Relaxed structures from a DFT study of Cl on O's site in amorphous In-Ga-Zn oxide (In:Ga:Zn = 1:1:2)

They can include metastable forms and reference structures, such as a clean host or a free molecule. Learned potentials proposed many of the starting structures, and made any amorphous part.

A periodic cell (ClGa18In18O89Zn36, charge +1), relaxed in r2SCAN:
162
Lattice="12.7859 0 0 0 12.7859 0 0 0 12.7859" pbc="T T T"
O 12.655 10.295 0.249
In 4.797 10.098 0.295
Zn 11.012 11.372 0.263
O 12.702 5.099 0.451
O 3.219 5.36 0.451
In 11.289 1.93 0.577
Zn 7.389 7.645 0.722
O 6.847 9.593 0.665
O 4.912 12.154 0.706
O 9.629 10.157 0.788
Zn 8.435 3.403 0.944
In 10.665 5.624 0.968
O 7.922 12.539 1.03
O 6.638 2.56 1.064
O 1.534 12.62 1.145
In 1.571 6.077 1.368
Ga 1.222 10.835 1.357
O 11.168 0.102 1.47
O 0.585 7.865 1.476
O 2.957 10.189 1.486
Ga 8.052 10.792 1.486
Zn 6.296 0.604 1.62
O 10.338 3.506 1.594
In 4.745 6.319 1.611
O 9.018 6.925 1.647
O 0.351 2.602 1.674
Zn 10.047 8.545 1.679
O 6.398 7.252 2.549
Zn 4.039 11.764 2.521
O 3.154 7.197 2.712
In 1.418 1.079 2.809
O 4.832 4.608 2.757
Zn 12.569 3.986 2.947
Zn 6.281 3.376 2.986
O 8.066 4.203 3.004
O 1.636 4.797 3.084
O 11.453 5.712 3.079
Zn 7.992 6.136 3.128
O 0.834 10.381 3.096
Ga 10.938 0.335 3.235
O 3.127 2.187 3.234
Zn 12.412 7.387 3.166
O 5.514 0.159 3.348
O 7.934 10.251 3.256
O 10.973 8.718 3.435
In 2.754 9.159 3.408
Zn 9.753 3.345 3.493
Ga 3.307 3.951 3.465
O 4.822 10.047 3.467
O 9.484 1.384 3.69
Ga 12.05 10.161 3.946
O 2.783 12.527 3.93
O 12.441 1.109 3.981
O 10.699 11.458 3.964
In 6.314 8.608 4.089
Zn 2.354 6.274 4.331
O 1.071 7.636 4.425
Ga 4.205 1.124 4.485
O 5.424 2.625 4.648
O 11.4 3.533 4.649
Ga 9.005 10.853 4.584
O 8.227 7.282 4.709
Zn 5.928 11.487 4.699
Zn 11.019 5.41 5.061
Zn 9.888 8.194 5.144
O 3.244 4.79 5.203
Ga 8.8 1.171 5.369
O 4.893 7.574 5.489
O 2.761 9.705 5.472
O 6.76 9.948 5.649
Zn 3.011 11.554 5.646
O 8.243 12.254 5.573
Ga 11.992 1.882 5.661
O 12.564 9.875 5.677
O 4.757 12.526 5.881
O 7.919 2.598 6.022
O 11.341 7.114 6.014
O 3.12 1.732 6.101
O 9.72 9.96 6.052
Ga 6.199 3.158 6.196
Zn 4.732 5.796 6.182
Zn 7.837 6.232 6.312
In 0.479 8.091 6.381
O 12.434 0.112 6.481
O 10.272 1.72 6.489
O 6.425 4.946 6.513
Ga 3.777 8.621 6.527
O 9.658 5.271 6.646
Zn 1.411 0.753 6.841
O 0.543 2.559 6.779
In 2.534 3.612 6.843
Zn 9.305 3.495 7.041
In 11.685 11.089 7.012
O 2.362 7.586 7.121
Ga 6.608 9.188 7.315
Zn 8.581 11.213 7.261
O 7.611 7.693 7.58
In 4.246 0.737 7.689
O 2.483 12.11 7.652
O 5.591 2.499 7.875
O 3.866 5.053 7.859
O 4.849 9.224 7.888
O 1.082 4.74 7.989
In 10.748 6.504 8.026
O 10.219 11.671 8.332
O 12.616 7.459 8.404
In 10.077 0.957 8.464
O 7.374 10.398 8.502
O 7.979 0.391 8.556
O 0.195 10.31 8.564
O 2.618 2.16 8.721
In 2.223 6.262 8.656
O 9.164 2.845 8.89
In 0.542 3.014 9.023
Ga 1.697 11.263 9.136
Zn 5.228 4.74 9.162
O 5.188 12.383 9.159
O 11.912 1.495 9.273
In 7.092 2.131 9.287
Zn 7.724 7.26 9.414
Zn 4.581 10.435 9.395
Ga 6.979 11.902 9.55
O 9.498 6.386 9.633
Ga 12.47 8.87 9.623
O 2.793 10.039 9.898
O 6.16 6.21 9.968
O 10.735 9.132 10.105
Cl 11.723 4.628 10.225
Zn 9.998 10.884 10.175
Ga 3.214 2.446 10.437
O 3.126 6.662 10.416
O 1.148 12.399 10.475
Ga 12.299 0.397 10.696
O 7.29 3.712 10.685
O 4.594 3.657 10.77
In 9.454 3.709 10.784
O 1.784 3.582 10.943
O 8.26 11.495 10.89
O 6.632 1.058 11.122
Zn 9.875 7.698 11.133
O 0.654 8.32 11.099
Zn 2.58 8.531 11.087
O 5.612 10.69 11.068
Zn 5.055 7.146 11.22
O 7.946 8.025 11.293
O 10.893 12.224 11.284
Zn 3.142 4.998 11.421
O 3.518 1.067 11.546
Zn 7.301 5.524 11.538
Zn 7.393 9.841 11.5
Zn 5.059 12.668 11.543
Zn 8.395 0.396 12.04
O 0.056 1.645 11.959
Zn 6.012 2.808 12.008
O 9.521 2.036 12.106
Zn 1.849 0.418 12.177
O 4.075 8.357 12.293
O 9.016 4.942 12.421
Zn 0.746 3.461 12.623
Ga 12.578 8.47 12.721
O 6.082 6.321 12.776
O 10.965 7.588 12.752

A periodic cell (ClGa18In18O89Zn36, charge +1), relaxed in HSE06:
162
Lattice="12.7859 0 0 0 12.7859 0 0 0 12.7859" pbc="T T T"
O 6.076 6.31 0.005
In 4.799 10.109 0.283
O 12.662 10.278 0.278
Zn 11.023 11.365 0.27
O 3.214 5.4 0.446
O 12.691 5.093 0.45
In 11.27 1.913 0.589
Zn 7.374 7.654 0.721
O 6.839 9.605 0.668
O 4.892 12.152 0.686
O 9.626 10.161 0.798
Zn 8.41 3.441 0.974
In 10.662 5.622 0.962
O 7.902 12.53 1.023
O 6.622 2.565 1.058
O 1.527 12.614 1.163
In 1.56 6.062 1.363
Ga 1.221 10.828 1.382
O 11.161 0.1 1.484
O 0.583 7.836 1.471
O 2.959 10.196 1.491
Ga 8.051 10.793 1.493
Zn 6.279 0.599 1.604
O 10.333 3.5 1.581
In 4.738 6.314 1.623
O 9.013 6.926 1.63
O 0.335 2.591 1.682
Zn 10.057 8.542 1.674
Zn 4.023 11.774 2.507
O 6.381 7.254 2.552
O 3.155 7.209 2.717
In 1.412 1.085 2.81
O 4.808 4.607 2.759
Zn 12.559 3.991 2.936
Zn 6.264 3.38 2.98
O 8.06 4.2 2.988
O 1.635 4.802 3.072
O 11.44 5.708 3.065
Zn 7.991 6.142 3.112
O 0.842 10.347 3.112
Ga 10.958 0.327 3.249
Zn 12.413 7.379 3.17
O 5.491 0.16 3.33
O 3.106 2.191 3.254
O 7.934 10.28 3.262
O 10.982 8.717 3.433
In 2.781 9.164 3.4
O 4.832 10.038 3.45
Zn 9.753 3.323 3.478
Ga 3.29 3.95 3.474
O 9.506 1.369 3.707
O 2.771 12.537 3.926
O 12.453 1.105 3.993
Ga 12.06 10.144 3.972
O 10.726 11.452 3.973
In 6.298 8.591 4.094
Zn 2.356 6.278 4.318
Ga 4.202 1.119 4.478
O 1.048 7.604 4.459
O 5.431 2.609 4.645
O 11.398 3.528 4.644
Ga 9.024 10.862 4.576
O 8.215 7.269 4.701
Zn 5.904 11.463 4.665
Zn 11.024 5.395 5.066
Zn 9.878 8.185 5.126
O 3.224 4.783 5.208
Ga 8.828 1.159 5.385
O 2.782 9.708 5.447
O 4.861 7.565 5.481
O 6.732 9.931 5.634
Zn 2.988 11.562 5.641
O 8.282 12.248 5.587
Ga 12.012 1.89 5.665
O 12.553 9.862 5.708
O 4.75 12.519 5.857
O 7.937 2.581 6.022
O 11.321 7.097 6.006
O 9.712 9.938 6.026
O 3.145 1.741 6.126
Zn 4.749 5.773 6.148
Ga 6.217 3.133 6.187
Zn 7.839 6.225 6.313
In 0.448 8.062 6.391
O 12.479 0.132 6.493
O 10.296 1.718 6.498
O 6.433 4.922 6.463
Ga 3.763 8.623 6.523
O 9.656 5.263 6.661
O 0.544 2.598 6.782
Zn 1.434 0.802 6.915
In 2.548 3.612 6.856
In 11.756 11.121 7.039
Zn 9.303 3.488 7.058
O 2.338 7.631 7.159
Zn 8.629 11.165 7.25
Ga 6.597 9.188 7.301
O 7.576 7.686 7.573
In 4.282 0.716 7.661
O 2.498 12.118 7.666
O 3.905 5.043 7.849
O 5.62 2.463 7.863
O 4.843 9.224 7.875
O 1.129 4.759 8.01
In 10.718 6.524 8.014
O 10.251 11.683 8.31
O 12.549 7.499 8.385
In 10.089 0.963 8.462
O 7.381 10.395 8.476
O 8.007 0.394 8.577
In 2.308 6.256 8.635
O 0.209 10.334 8.599
O 2.58 2.171 8.719
O 9.163 2.833 8.905
In 0.529 3.048 9.019
O 5.213 12.382 9.133
Zn 5.238 4.743 9.191
Ga 1.713 11.281 9.158
O 11.919 1.509 9.272
In 7.099 2.115 9.29
Zn 7.717 7.277 9.412
Zn 4.59 10.437 9.384
Ga 6.999 11.892 9.525
O 9.5 6.444 9.62
Ga 12.464 8.88 9.629
O 2.808 10.067 9.918
O 6.167 6.215 9.983
O 10.752 9.167 10.147
Cl 11.676 4.627 10.183
Zn 10.016 10.916 10.167
Ga 3.188 2.443 10.429
O 3.137 6.654 10.416
O 1.147 12.421 10.481
Ga 12.301 0.418 10.7
O 7.282 3.707 10.674
O 4.567 3.652 10.763
In 9.441 3.663 10.808
O 1.766 3.58 10.945
O 8.263 11.495 10.874
O 6.622 1.066 11.116
Zn 9.872 7.728 11.136
O 0.655 8.326 11.098
Zn 2.582 8.534 11.072
O 5.618 10.702 11.058
Zn 5.056 7.141 11.245
O 7.938 8.034 11.302
O 10.919 12.225 11.292
Zn 3.119 4.988 11.427
O 3.506 1.069 11.532
Zn 7.31 5.532 11.538
Zn 7.392 9.855 11.508
Zn 5.054 12.669 11.521
Zn 8.374 0.391 12.039
O 0.035 1.648 11.979
Zn 6.001 2.804 11.996
O 9.536 2.005 12.094
Zn 1.849 0.409 12.191
O 4.079 8.387 12.278
O 9.018 4.927 12.415
Zn 0.714 3.453 12.618
Ga 12.584 8.461 12.722
O 10.973 7.582 12.757

A periodic cell (Ga18In18O90Zn36), relaxed in r2SCAN:
162
Lattice="12.7859 0 0 0 12.7859 0 0 0 12.7859" pbc="T T T"
O 6.069 6.332 0.017
O 10.928 7.587 0.024
In 4.786 10.132 0.309
O 12.623 10.283 0.308
Zn 10.987 11.362 0.28
O 12.636 5.112 0.376
O 3.176 5.395 0.447
In 11.239 1.935 0.562
Zn 8.488 3.23 0.572
O 6.832 9.606 0.682
O 4.872 12.193 0.707
Zn 7.358 7.653 0.777
O 9.619 10.151 0.856
O 6.667 2.603 1.044
In 10.61 5.598 0.999
O 7.898 12.55 1.021
O 1.476 12.63 1.165
In 1.507 6.034 1.379
Ga 1.194 10.841 1.397
O 11.117 0.111 1.468
O 0.555 7.835 1.519
O 2.935 10.208 1.505
Ga 8.035 10.808 1.512
Zn 6.286 0.636 1.627
O 10.211 3.481 1.583
In 4.71 6.337 1.625
O 0.292 2.619 1.677
O 8.976 6.909 1.689
Zn 10.022 8.528 1.748
Zn 4.029 11.782 2.546
O 6.369 7.256 2.591
O 4.807 4.593 2.716
O 3.129 7.206 2.732
In 1.382 1.093 2.826
Zn 6.319 3.44 2.989
Zn 12.545 3.952 3.014
O 1.616 4.785 3.103
O 11.439 5.679 3.085
O 0.812 10.375 3.135
Ga 10.899 0.314 3.239
O 3.089 2.196 3.243
Zn 7.98 6.158 3.214
Zn 12.392 7.356 3.22
O 7.903 10.258 3.281
O 5.498 0.184 3.359
O 8.017 4.263 3.36
In 2.747 9.17 3.431
Zn 9.67 3.32 3.48
Ga 3.313 3.953 3.503
O 10.953 8.682 3.505
O 4.821 10.061 3.464
O 9.437 1.348 3.693
O 2.759 12.541 3.934
O 12.403 1.087 3.982
Ga 12.032 10.132 3.994
O 10.68 11.434 3.983
In 6.297 8.613 4.129
Zn 2.341 6.279 4.346
Ga 4.173 1.148 4.505
O 1.058 7.639 4.465
O 11.358 3.492 4.646
Ga 8.992 10.811 4.617
O 5.365 2.67 4.655
Zn 5.899 11.499 4.73
O 8.222 7.325 4.783
Zn 10.985 5.358 5.095
O 3.231 4.802 5.225
Zn 9.916 8.143 5.302
Ga 8.764 1.128 5.374
O 4.848 7.582 5.507
O 2.769 9.758 5.473
O 8.207 12.214 5.591
Ga 11.967 1.842 5.676
O 12.521 9.834 5.732
O 6.712 9.948 5.692
Zn 2.929 11.619 5.683
O 4.723 12.553 5.897
O 3.084 1.755 6.124
O 7.843 2.502 6.072
O 11.365 7.002 6.104
O 9.7 9.949 6.101
Ga 6.161 3.166 6.21
Zn 4.717 5.81 6.229
Zn 7.858 6.218 6.367
In 0.427 8.034 6.431
O 12.467 0.094 6.484
O 10.24 1.661 6.488
Ga 3.75 8.659 6.539
O 6.409 4.947 6.558
O 9.638 5.232 6.686
O 0.459 2.603 6.804
In 2.486 3.627 6.882
Zn 9.25 3.451 6.989
Zn 1.355 0.84 7.075
In 11.679 11.099 7.052
O 2.338 7.645 7.154
Zn 8.553 11.219 7.304
Ga 6.58 9.181 7.36
O 7.553 7.674 7.628
In 4.223 0.769 7.709
O 2.448 12.117 7.7
O 5.558 2.527 7.915
O 1.042 4.84 7.914
O 3.829 5.073 7.893
O 4.816 9.238 7.916
In 10.98 6.079 8.2
O 10.198 11.68 8.36
In 10.023 0.976 8.507
O 12.649 7.41 8.499
O 7.339 10.402 8.539
O 7.936 0.375 8.606
O 0.163 10.29 8.611
O 2.525 2.17 8.694
In 2.193 6.31 8.679
O 9.065 2.844 8.846
In 0.269 3.224 9.015
O 11.907 1.442 9.236
Zn 5.217 4.73 9.171
Ga 1.668 11.243 9.176
O 5.139 12.403 9.191
In 7.081 2.15 9.328
O 11.409 4.401 9.444
Zn 7.743 7.215 9.44
Zn 4.551 10.449 9.416
Ga 6.933 11.899 9.602
O 9.495 6.262 9.719
Ga 12.434 8.842 9.668
O 2.776 10.04 9.949
O 6.138 6.207 9.991
O 10.713 9.122 10.18
Zn 9.984 10.882 10.196
Ga 3.082 2.487 10.405
O 3.108 6.696 10.436
In 9.598 4.061 10.495
O 1.109 12.361 10.525
Ga 12.275 0.403 10.691
O 7.289 3.738 10.71
O 4.505 3.664 10.772
O 1.664 3.669 10.882
O 8.249 11.495 10.92
Zn 2.556 8.535 11.142
O 5.611 10.72 11.076
O 6.593 1.074 11.155
Zn 5.048 7.16 11.232
Zn 9.852 7.67 11.176
O 0.631 8.328 11.158
O 7.931 8.025 11.299
O 10.878 12.226 11.311
Zn 3.089 5.023 11.418
O 3.437 1.125 11.536
Zn 7.383 9.837 11.516
Zn 4.994 12.724 11.543
Zn 7.28 5.504 11.581
Zn 8.403 0.419 12.024
O 0.024 1.663 11.953
O 9.525 2.086 12.006
Zn 5.952 2.843 11.991
Zn 1.807 0.421 12.199
O 9.084 4.957 12.335
O 4.083 8.379 12.316
Zn 0.672 3.473 12.591
Ga 12.542 8.459 12.774

A periodic cell (ClGa18In18O89Zn36, charge -1), relaxed in r2SCAN:
162
Lattice="12.7859 0 0 0 12.7859 0 0 0 12.7859" pbc="T T T"
O 6.071 6.369 0.004
Zn 11.048 11.414 0.146
O 12.669 10.304 0.218
In 4.849 10.135 0.294
In 11.273 1.948 0.498
O 3.279 5.549 0.468
O 6.898 9.597 0.631
Zn 7.411 7.645 0.719
O 4.912 12.174 0.685
Zn 8.451 3.339 0.839
O 12.742 5.067 0.764
O 9.689 10.188 0.767
O 6.633 2.548 1.028
In 10.645 5.618 0.976
O 7.917 12.541 1.022
O 1.551 12.599 1.139
O 11.09 0.118 1.393
In 1.63 6.152 1.44
Ga 1.23 10.817 1.356
O 10.333 3.499 1.549
O 0.574 7.912 1.496
O 2.976 10.193 1.504
Ga 8.098 10.797 1.468
Zn 6.293 0.6 1.634
O 9.03 6.965 1.647
O 0.332 2.54 1.704
In 4.777 6.35 1.681
Zn 10.072 8.57 1.674
Zn 4.005 11.784 2.513
O 6.427 7.268 2.556
In 1.431 1.068 2.813
O 4.836 4.615 2.79
O 3.166 7.237 2.784
Zn 6.321 3.404 2.949
Zn 12.59 4.049 2.866
O 8.098 4.227 3.001
O 1.672 4.812 3.114
O 11.378 5.741 3.099
Zn 8.031 6.15 3.139
O 0.829 10.385 3.096
Ga 10.886 0.306 3.163
O 3.146 2.195 3.227
Zn 12.401 7.374 3.193
O 7.961 10.226 3.229
O 5.481 0.124 3.339
Zn 9.775 3.329 3.448
O 10.972 8.715 3.438
Ga 3.322 3.952 3.54
In 2.77 9.201 3.453
O 4.855 10.036 3.452
O 9.446 1.368 3.645
Ga 12.041 10.157 3.94
O 10.675 11.44 3.936
O 2.753 12.539 3.928
O 12.428 0.941 3.953
In 6.351 8.616 4.105
Zn 2.348 6.277 4.395
Ga 4.231 1.145 4.498
O 1.055 7.632 4.461
O 5.554 2.572 4.571
O 11.434 3.47 4.567
Ga 8.989 10.828 4.592
O 8.202 7.366 4.681
Zn 5.794 11.428 4.729
Zn 10.937 5.35 5
Zn 9.906 8.165 5.194
Ga 8.805 1.162 5.344
O 3.233 4.798 5.26
O 4.875 7.619 5.498
O 2.787 9.808 5.48
Ga 12.06 1.76 5.587
O 8.275 12.243 5.58
O 12.567 9.848 5.666
O 6.769 9.961 5.677
Zn 2.783 11.707 5.722
O 4.686 12.496 5.89
O 11.322 7.043 6.012
O 3.362 1.886 6.083
O 7.904 2.5 6.137
O 9.726 9.948 6.055
Ga 6.198 3.148 6.166
Zn 4.719 5.826 6.181
O 6.401 4.947 6.346
Zn 7.788 6.255 6.252
O 10.312 1.683 6.425
O 9.487 5.246 6.417
In 0.414 8.036 6.421
Ga 3.759 8.683 6.526
O 12.488 0.114 6.604
O 0.541 2.611 6.664
Zn 9.338 3.48 7.001
In 2.599 3.56 6.982
In 11.702 11.068 7
O 2.348 7.645 7.144
Ga 6.606 9.181 7.345
Zn 8.57 11.22 7.273
O 7.57 7.657 7.589
In 4.218 0.763 7.687
Zn 1.08 0.952 7.732
O 2.366 12.167 7.67
O 5.633 2.593 7.908
O 3.948 5.098 7.889
O 4.842 9.235 7.904
In 10.841 6.101 7.979
O 1.264 4.695 8.122
In 12.253 3.688 8.207
O 10.238 11.638 8.321
In 10.105 0.928 8.421
O 12.592 7.375 8.418
O 0.194 10.215 8.541
O 7.39 10.382 8.528
O 8.018 0.342 8.576
O 2.692 2.031 8.691
In 2.334 6.294 8.671
O 9.205 2.829 8.874
O 12.007 1.584 9.057
Ga 1.669 11.204 9.123
O 5.208 12.387 9.11
Zn 5.294 4.615 9.168
In 7.144 2.102 9.255
Zn 7.767 7.138 9.393
Zn 4.581 10.475 9.387
Ga 12.443 8.782 9.608
Ga 6.98 11.88 9.603
O 9.531 6.16 9.652
O 2.807 10.059 9.928
O 6.161 6.167 9.974
O 10.746 9.115 10.17
Zn 10.047 10.891 10.17
Ga 3.082 2.446 10.438
O 1.102 12.433 10.367
O 3.166 6.683 10.464
Ga 12.32 0.57 10.575
O 7.285 3.705 10.645
O 4.597 3.576 10.747
In 9.443 3.871 10.71
Cl 11.83 4.397 10.869
O 8.317 11.479 10.912
O 5.689 10.734 11.024
O 6.647 1.02 11.088
Zn 9.899 7.602 11.088
O 0.661 8.302 11.101
Zn 2.582 8.534 11.102
Zn 5.065 7.162 11.205
O 7.985 7.99 11.236
O 10.934 12.329 11.177
O 1.941 3.624 11.255
O 3.46 1.01 11.488
Zn 3.257 4.995 11.481
Zn 7.451 9.806 11.462
Zn 5.027 12.694 11.51
Zn 7.239 5.493 11.572
Zn 8.407 0.412 12.03
O 0.085 1.605 11.98
Zn 5.997 2.766 11.96
O 9.465 2.093 12.075
Zn 1.793 0.395 12.15
O 4.125 8.444 12.242
O 8.947 4.967 12.452
O 10.982 7.549 12.73
Ga 12.573 8.47 12.717
Zn 0.812 3.457 12.752

A periodic cell (ClGa18In18O89Zn36, charge -1), relaxed in HSE06:
162
Lattice="12.7859 0 0 0 12.7859 0 0 0 12.7859" pbc="T T T"
O 6.073 6.375 0.035
Zn 11.071 11.402 0.141
In 4.849 10.139 0.281
O 12.684 10.279 0.259
In 11.236 1.939 0.492
O 3.268 5.612 0.464
O 6.893 9.606 0.631
O 4.91 12.162 0.683
O 12.741 5.063 0.79
Zn 7.396 7.665 0.752
O 9.691 10.19 0.774
Zn 8.419 3.385 0.871
O 6.607 2.558 1.047
In 10.643 5.615 0.971
O 7.903 12.534 0.996
O 1.54 12.593 1.148
O 11.097 0.116 1.383
Ga 1.238 10.814 1.386
O 10.322 3.498 1.542
In 1.63 6.126 1.479
O 0.585 7.877 1.508
O 2.982 10.192 1.513
Ga 8.1 10.802 1.457
Zn 6.285 0.599 1.613
O 9.028 6.966 1.645
O 0.305 2.526 1.706
In 4.766 6.346 1.699
Zn 10.083 8.569 1.675
Zn 4.032 11.775 2.513
O 6.403 7.274 2.575
In 1.417 1.064 2.803
Zn 12.566 4.045 2.85
O 4.788 4.612 2.79
O 3.168 7.224 2.824
Zn 6.267 3.399 2.955
O 8.058 4.215 2.97
O 1.666 4.799 3.145
O 11.351 5.732 3.103
Zn 8.022 6.149 3.13
O 0.846 10.352 3.12
Ga 10.933 0.3 3.151
O 3.103 2.186 3.246
Zn 12.388 7.358 3.194
O 7.955 10.26 3.22
O 5.49 0.154 3.337
Zn 9.735 3.302 3.433
O 10.981 8.715 3.447
In 2.8 9.191 3.434
O 4.863 10.041 3.461
O 9.481 1.332 3.627
Ga 3.309 3.931 3.589
O 10.722 11.438 3.922
O 2.769 12.521 3.921
O 12.442 0.972 3.957
Ga 12.062 10.135 3.976
In 6.337 8.609 4.123
Zn 2.332 6.259 4.425
Ga 4.177 1.119 4.495
O 1.016 7.589 4.488
Ga 9.038 10.832 4.541
O 5.404 2.615 4.606
O 11.386 3.466 4.565
O 8.191 7.344 4.679
Zn 5.873 11.466 4.702
Zn 10.941 5.346 5.019
Zn 9.901 8.131 5.2
Ga 8.833 1.121 5.318
O 3.219 4.767 5.308
O 4.89 7.596 5.519
O 2.795 9.747 5.462
Ga 12.024 1.828 5.574
O 8.284 12.215 5.553
O 6.729 9.95 5.675
O 12.545 9.853 5.718
Zn 2.906 11.624 5.692
O 7.937 2.55 5.92
O 4.729 12.53 5.873
O 9.712 9.915 5.989
O 3.127 1.753 6.112
Ga 6.231 3.133 6.132
O 11.321 7.029 6.055
Zn 4.736 5.8 6.192
Zn 7.796 6.248 6.268
O 10.295 1.656 6.434
O 6.414 4.923 6.351
O 9.495 5.248 6.434
In 0.397 8.029 6.422
O 12.557 0.168 6.548
Ga 3.752 8.636 6.531
O 0.514 2.683 6.639
Zn 9.289 3.474 6.966
In 2.659 3.561 7.059
O 2.338 7.591 7.114
In 11.819 11.155 7.051
Zn 1.427 0.948 7.172
Zn 8.633 11.096 7.21
Ga 6.569 9.171 7.332
O 7.527 7.657 7.584
In 4.297 0.737 7.691
O 2.46 12.102 7.654
O 5.678 2.46 7.801
O 3.954 5.123 7.912
O 4.814 9.231 7.904
In 10.886 6.037 8.002
In 12.286 3.633 8.269
O 1.331 4.577 8.303
O 10.246 11.663 8.26
In 10.017 0.952 8.429
O 12.663 7.371 8.435
O 7.399 10.376 8.48
O 7.985 0.398 8.585
O 0.225 10.254 8.579
O 2.862 2.042 8.69
In 2.266 6.298 8.675
O 9.109 2.88 8.843
Ga 1.691 11.271 9.147
O 5.236 12.353 9.125
O 11.801 1.671 9.152
In 7.086 2.142 9.286
Zn 5.229 4.772 9.281
Zn 7.812 7.183 9.385
Zn 4.578 10.455 9.406
Ga 7.012 11.871 9.534
O 9.563 6.214 9.63
Ga 12.47 8.793 9.609
O 6.188 6.253 10.015
O 2.799 10.106 9.966
O 10.771 9.132 10.143
Zn 10.07 10.911 10.131
Ga 3.107 2.45 10.45
O 3.163 6.686 10.437
O 1.094 12.487 10.368
Ga 12.3 0.6 10.552
O 7.263 3.743 10.663
In 9.419 3.824 10.721
O 4.586 3.624 10.77
Cl 11.773 4.428 10.923
O 8.31 11.488 10.864
O 5.675 10.707 11.045
O 6.612 1.067 11.102
Zn 9.932 7.627 11.082
O 0.662 8.303 11.112
Zn 2.582 8.545 11.091
O 8.018 8.013 11.239
O 10.963 12.298 11.17
O 1.938 3.591 11.281
Zn 5.057 7.182 11.259
O 3.463 1.018 11.508
Zn 3.179 5.015 11.493
Zn 7.45 9.82 11.462
Zn 5.029 12.686 11.493
Zn 7.282 5.563 11.579
Zn 8.367 0.416 12.008
O 0.046 1.609 11.986
Zn 5.98 2.803 11.982
O 9.449 2.082 12.061
Zn 1.773 0.415 12.153
O 4.097 8.457 12.267
O 8.955 4.963 12.449
O 10.997 7.548 12.745
Ga 12.595 8.453 12.736
Zn 0.772 3.441 12.751

A periodic cell (Ga18In18O90Zn36), relaxed in r2SCAN:
162
Lattice="12.7859 0 0 0 12.7859 0 0 0 12.7859" pbc="T T T"
O 6.103 6.256 0.007
Zn 10.906 11.394 0.25
O 12.499 10.284 0.269
O 12.611 5.083 0.369
O 3.12 5.31 0.429
Zn 8.474 3.214 0.541
In 11.235 1.941 0.552
In 4.724 10.01 0.572
O 6.847 9.556 0.674
Zn 7.343 7.614 0.769
O 9.604 10.146 0.857
O 4.878 12.145 0.853
In 10.595 5.589 0.99
O 7.9 12.534 0.995
O 6.663 2.589 1.066
O 2.652 9.958 1.2
O 1.46 12.638 1.16
Ga 1.089 10.864 1.314
In 1.476 6.024 1.365
O 11.111 0.117 1.461
In 4.668 6.339 1.547
O 0.469 7.804 1.522
Ga 8.009 10.787 1.476
O 10.187 3.467 1.58
Zn 6.318 0.63 1.668
O 0.293 2.604 1.679
O 8.964 6.895 1.689
Zn 10.006 8.515 1.719
O 6.329 7.239 2.566
O 4.784 4.606 2.686
O 3.058 7.142 2.674
Zn 4.203 11.797 2.721
In 1.416 1.081 2.824
O 4.707 9.854 2.893
Zn 6.3 3.472 2.984
Zn 12.527 3.93 3.015
O 1.575 4.777 3.106
O 11.396 5.65 3.093
O 0.768 10.436 3.092
Ga 10.932 0.334 3.232
Zn 7.934 6.164 3.21
Zn 12.331 7.329 3.218
In 2.61 9.136 3.231
O 3.102 2.207 3.256
O 7.873 10.27 3.26
O 7.999 4.269 3.4
O 5.633 0.211 3.486
Zn 9.646 3.317 3.471
Ga 3.288 3.979 3.477
O 10.929 8.699 3.497
O 9.453 1.339 3.703
O 12.438 1.089 3.988
In 6.202 8.703 4.003
Ga 12.027 10.133 3.992
O 10.694 11.457 3.985
O 2.848 12.551 3.956
Zn 2.296 6.29 4.332
O 1.021 7.67 4.429
Ga 9.026 10.796 4.546
Ga 4.177 1.202 4.558
O 5.359 2.713 4.682
O 11.352 3.471 4.653
O 8.196 7.337 4.754
Zn 6.236 11.848 5.02
Zn 10.944 5.333 5.091
O 3.214 4.828 5.205
Zn 9.892 8.106 5.253
O 2.922 9.786 5.266
Ga 8.807 1.124 5.39
O 4.874 7.591 5.459
O 6.525 9.993 5.61
O 8.208 12.195 5.571
Ga 11.995 1.859 5.686
O 12.527 9.851 5.734
Zn 3.014 11.61 5.713
O 9.665 9.908 6.03
O 4.759 12.639 5.979
O 3.073 1.784 6.14
O 7.846 2.464 6.099
O 11.343 6.989 6.087
Ga 6.181 3.176 6.23
Zn 4.734 5.818 6.17
Zn 7.84 6.242 6.331
In 0.383 8.018 6.412
Ga 3.744 8.673 6.444
O 12.531 0.123 6.48
O 10.265 1.64 6.502
O 6.418 4.955 6.555
O 9.62 5.227 6.679
O 0.469 2.634 6.837
In 2.491 3.664 6.882
Zn 9.242 3.448 7.005
Zn 1.404 0.868 7.091
O 2.32 7.683 7.081
In 11.789 11.141 7.091
Ga 6.505 9.19 7.279
Zn 8.657 11.072 7.284
O 7.511 7.709 7.577
O 2.467 12.093 7.704
In 4.217 0.808 7.789
O 3.845 5.109 7.855
O 4.757 9.251 7.878
O 5.579 2.577 7.96
O 1.087 4.861 7.964
In 10.957 6.096 8.195
O 10.226 11.662 8.332
O 7.312 10.406 8.444
In 10.036 0.969 8.526
O 12.637 7.423 8.482
O 7.959 0.404 8.589
In 2.246 6.378 8.647
O 0.196 10.289 8.639
O 2.609 2.13 8.709
O 9.08 2.844 8.855
In 0.271 3.251 9.037
Zn 5.219 4.676 9.127
O 11.925 1.444 9.236
Ga 1.712 11.223 9.206
O 5.164 12.347 9.179
In 7.097 2.146 9.37
O 11.409 4.425 9.44
Zn 7.705 7.232 9.385
Zn 4.549 10.404 9.464
Ga 6.955 11.906 9.507
O 9.46 6.265 9.692
Ga 12.46 8.834 9.687
O 6.142 6.159 9.951
O 2.767 9.975 9.976
O 10.723 9.117 10.165
Zn 9.958 10.858 10.193
Ga 3.108 2.449 10.44
O 3.114 6.708 10.437
In 9.613 4.061 10.494
O 1.124 12.358 10.532
Ga 12.283 0.395 10.692
O 4.507 3.655 10.774
O 7.308 3.695 10.759
O 1.664 3.618 10.877
O 8.192 11.458 10.87
Zn 9.807 7.685 11.15
O 6.565 1.046 11.18
Zn 5.078 7.116 11.215
O 7.886 8.045 11.223
O 0.648 8.319 11.181
O 5.466 10.667 11.2
Zn 2.594 8.54 11.283
O 10.838 12.245 11.263
Zn 3.071 5.021 11.38
Zn 7.297 5.488 11.535
Zn 7.241 9.827 11.503
O 3.489 1.085 11.569
Zn 5.02 12.612 11.661
Zn 8.374 0.405 11.995
O 0.021 1.646 11.957
O 9.521 2.071 11.995
Zn 5.924 2.816 12.015
Zn 1.835 0.412 12.201
O 9.096 4.951 12.323
O 4.143 8.237 12.417
Zn 0.691 3.454 12.607
O 10.889 7.571 12.776
Ga 12.5 8.458 12.764
